Relaxed structures from a DFT study of SiH2Cl2 adsorbed on Si-terminated HfSi(210) (axes b < c < a)

They can include metastable forms and reference structures, such as a clean host or a free molecule. Learned potentials proposed many of the starting structures, and made any amorphous part.

A slab (Cl2H2Hf24Si25), relaxed in rev-vdW-DF2 with the first 20 atoms held:
53
Lattice="11.48 0 0 -4.7718 9.3161 0 0 0 22.5" pbc="T T F"
Si 0.788 1.233 6
Si 4.815 4.577 6
Si -1.598 5.891 6
Si 2.429 9.235 6
Hf 9.566 1.217 6.156
Hf 3.223 2.393 6.156
Hf 7.18 5.875 6.156
Hf 0.837 7.051 6.156
Hf 6.514 2.595 6.669
Hf 0.172 3.771 6.669
Hf 4.129 7.253 6.669
Hf -2.214 8.428 6.669
Si 4.923 0.411 6.825
Si 8.95 3.754 6.825
Si 2.537 5.069 6.825
Si 6.564 8.412 6.825
Si 2.329 3.303 8.543
Si 7.395 4.618 8.543
Si -0.057 7.961 8.543
Si 5.009 9.276 8.543
Hf 0.746 1.11 8.747
Hf 4.676 4.611 8.766
Hf -1.646 5.769 8.754
Hf 2.301 9.266 8.762
Hf 4.032 1.344 9.223
Hf 9.177 2.491 9.247
Hf 1.651 6.001 9.236
Hf 6.785 7.138 9.238
Si -2.311 8.423 9.342
Si 6.455 2.524 9.352
Si 0.08 3.771 9.351
Si 4.074 7.182 9.407
Hf 7.383 4.536 11.19
Hf -0.152 8.016 11.167
Hf 4.991 9.204 11.187
Si -0.164 2.083 11.288
Si 4.99 3.281 11.3
Hf 2.241 3.378 11.279
Si -2.532 6.751 11.334
Si 2.579 7.987 11.351
Hf 1.599 0.098 11.624
Hf 6.755 1.24 11.627
Hf -0.819 4.749 11.62
Hf 4.33 5.872 11.833
Si 4.022 1.174 12.023
Si 1.499 5.942 12.004
Si 6.687 7.232 12.022
Si 9.052 2.542 12.067
H 1.825 3.07 13.19
Si 2.824 4.191 13.818
Cl 4.405 6.04 14.306
H 1.874 4.839 14.758
Cl 3.925 2.869 15.042

A slab (Cl2H2Hf24Si25), relaxed in rev-vdW-DF2 with the first 20 atoms held:
53
Lattice="11.48 0 0 -4.7718 9.3161 0 0 0 22.5" pbc="T T F"
Si 0.788 1.233 6
Si 4.815 4.577 6
Si -1.598 5.891 6
Si 2.429 9.235 6
Hf 9.566 1.217 6.156
Hf 3.223 2.393 6.156
Hf 7.18 5.875 6.156
Hf 0.837 7.051 6.156
Hf 6.514 2.595 6.669
Hf 0.172 3.771 6.669
Hf 4.129 7.253 6.669
Hf -2.214 8.428 6.669
Si 4.923 0.411 6.825
Si 8.95 3.754 6.825
Si 2.537 5.069 6.825
Si 6.564 8.412 6.825
Si 2.329 3.303 8.543
Si 7.395 4.618 8.543
Si -0.057 7.961 8.543
Si 5.009 9.276 8.543
Hf -1.649 5.772 8.75
Hf 0.727 1.111 8.763
Hf 4.693 4.61 8.769
Hf 2.309 9.285 8.751
Hf 4.032 1.348 9.238
Hf 1.642 5.991 9.212
Hf 6.799 7.127 9.222
Hf 9.175 2.485 9.259
Si 0.067 3.766 9.341
Si -2.317 8.429 9.343
Si 6.457 2.526 9.422
Si 4.08 7.171 9.394
Hf 2.252 3.38 11.178
Hf 7.382 4.55 11.188
Hf -0.152 8.027 11.171
Si 2.531 7.956 11.196
Hf 4.977 9.219 11.223
Si -0.135 2.133 11.328
Si -2.511 6.758 11.325
Si 4.963 3.367 11.397
Hf 1.594 0.108 11.622
Hf -0.781 4.784 11.613
Hf 6.793 1.204 11.827
Hf 4.341 5.963 11.8
Si 3.952 1.243 12.023
Si 9.077 2.644 12.05
Si 1.578 5.899 12.027
Si 6.716 7.165 11.982
H 5.595 9.143 13.079
Si 8.831 0.015 13.675
Cl 6.586 0.632 14.296
Cl 3.971 7.177 14.322
H 9.286 0.664 14.934

A slab (Cl2H2Hf24Si25), relaxed in rev-vdW-DF2 with the first 20 atoms held:
53
Lattice="11.48 0 0 -4.7718 9.3161 0 0 0 22.5" pbc="T T F"
Si 0.788 1.233 6
Si 4.815 4.577 6
Si -1.598 5.891 6
Si 2.429 9.235 6
Hf 9.566 1.217 6.156
Hf 3.223 2.393 6.156
Hf 7.18 5.875 6.156
Hf 0.837 7.051 6.156
Hf 6.514 2.595 6.669
Hf 0.172 3.771 6.669
Hf 4.129 7.253 6.669
Hf -2.214 8.428 6.669
Si 4.923 0.411 6.825
Si 8.95 3.754 6.825
Si 2.537 5.069 6.825
Si 6.564 8.412 6.825
Si 2.329 3.303 8.543
Si 7.395 4.618 8.543
Si -0.057 7.961 8.543
Si 5.009 9.276 8.543
Hf 0.74 1.113 8.752
Hf 4.695 4.629 8.754
Hf -1.656 5.769 8.767
Hf 2.304 9.272 8.766
Hf 4.023 1.328 9.206
Hf 9.183 2.472 9.232
Hf 1.648 6.006 9.25
Si 0.072 3.771 9.349
Hf 6.792 7.144 9.251
Si -2.316 8.418 9.347
Si 6.466 2.514 9.393
Si 4.069 7.192 9.394
Si 4.925 3.3 11.188
Hf 2.242 3.358 11.179
Hf 7.37 4.553 11.217
Hf -0.135 8.024 11.182
Hf 4.991 9.21 11.19
Si -0.131 2.095 11.331
Si -2.525 6.769 11.36
Si 2.577 8.012 11.385
Hf 1.597 0.113 11.617
Hf -0.772 4.765 11.638
Hf 4.412 5.852 11.74
Hf 6.722 1.295 11.791
Si 3.958 1.223 12.005
Si 9.093 2.528 12.013
Si 6.667 7.288 12.043
Si 1.608 5.881 12.07
H 7.718 4.451 13.15
Si 6.155 4.665 13.571
H 4.571 5.053 13.64
Cl 6.127 2.532 14.277
Cl 6.63 5.6 15.373

A slab (Cl2H2Hf24Si25), relaxed in rev-vdW-DF2 with the first 20 atoms held:
53
Lattice="11.48 0 0 -4.7718 9.3161 0 0 0 22.5" pbc="T T F"
Si 0.788 1.233 6
Si 4.815 4.577 6
Si -1.598 5.891 6
Si 2.429 9.235 6
Hf 9.566 1.217 6.156
Hf 3.223 2.393 6.156
Hf 7.18 5.875 6.156
Hf 0.837 7.051 6.156
Hf 6.514 2.595 6.669
Hf 0.172 3.771 6.669
Hf 4.129 7.253 6.669
Hf -2.214 8.428 6.669
Si 4.923 0.411 6.825
Si 8.95 3.754 6.825
Si 2.537 5.069 6.825
Si 6.564 8.412 6.825
Si 2.329 3.303 8.543
Si 7.395 4.618 8.543
Si -0.057 7.961 8.543
Si 5.009 9.276 8.543
Hf 4.689 4.604 8.741
Hf -1.629 5.763 8.749
Hf 0.734 1.117 8.768
Hf 2.297 9.269 8.751
Hf 1.641 5.986 9.229
Hf 6.787 7.144 9.211
Hf 4.03 1.344 9.269
Si 6.457 2.52 9.348
Hf 9.189 2.483 9.254
Si 4.062 7.17 9.339
Si 0.079 3.765 9.406
Si -2.324 8.436 9.388
Hf 2.267 3.308 11.189
Hf 7.386 4.504 11.175
Si -2.57 6.695 11.196
Hf -0.148 8.02 11.238
Hf 5.01 9.17 11.179
Si 4.985 3.342 11.324
Si 2.6 7.957 11.29
Si -0.132 2.068 11.369
Hf 6.758 1.236 11.614
Hf 4.354 5.89 11.611
Hf 1.64 0.062 11.808
Hf -0.814 4.771 11.801
Si 1.664 5.804 11.996
Si 6.654 7.132 11.981
Si 4.036 1.297 12.091
Si 9.055 2.516 12.08
H 0.395 7.831 13.101
Si -1.102 8.165 13.681
Cl -1.383 5.993 14.262
Cl -3.299 9.006 14.324
H -0.614 8.737 14.963

A slab (Cl2H2Hf24Si25), relaxed in rev-vdW-DF2 with the first 20 atoms held:
53
Lattice="11.48 0 0 -4.7718 9.3161 0 0 0 22.5" pbc="T T F"
Si 0.788 1.233 6
Si 4.815 4.577 6
Si -1.598 5.891 6
Si 2.429 9.235 6
Hf 9.566 1.217 6.156
Hf 3.223 2.393 6.156
Hf 7.18 5.875 6.156
Hf 0.837 7.051 6.156
Hf 6.514 2.595 6.669
Hf 0.172 3.771 6.669
Hf 4.129 7.253 6.669
Hf -2.214 8.428 6.669
Si 4.923 0.411 6.825
Si 8.95 3.754 6.825
Si 2.537 5.069 6.825
Si 6.564 8.412 6.825
Si 2.329 3.303 8.543
Si 7.395 4.618 8.543
Si -0.057 7.961 8.543
Si 5.009 9.276 8.543
Hf 4.692 4.632 8.735
Hf 0.737 1.111 8.753
Hf -1.649 5.763 8.761
Hf 2.306 9.259 8.752
Hf 4.026 1.328 9.213
Hf 6.785 7.146 9.241
Hf 9.182 2.476 9.257
Hf 1.646 5.999 9.252
Si -2.318 8.415 9.342
Si 6.457 2.512 9.371
Si 0.072 3.759 9.352
Si 4.07 7.179 9.413
Hf 2.217 3.348 11.174
Si 4.892 3.314 11.16
Hf 7.384 4.517 11.225
Hf -0.145 8.021 11.18
Hf 4.973 9.21 11.195
Si -0.128 2.076 11.337
Si -2.53 6.759 11.321
Si 2.565 7.991 11.387
Hf 1.59 0.086 11.624
Hf -0.801 4.744 11.634
Hf 6.725 1.303 11.725
Hf 4.357 5.856 11.796
Si 3.954 1.226 12.025
Si 6.65 7.254 12.011
Si 9.1 2.508 12.064
Si 1.586 5.865 12.076
H 7.394 4.873 13.16
H 6.116 1.931 13.592
Si 6.734 3.438 13.557
Cl 4.867 4.546 14.192
Cl 7.702 3.307 15.395
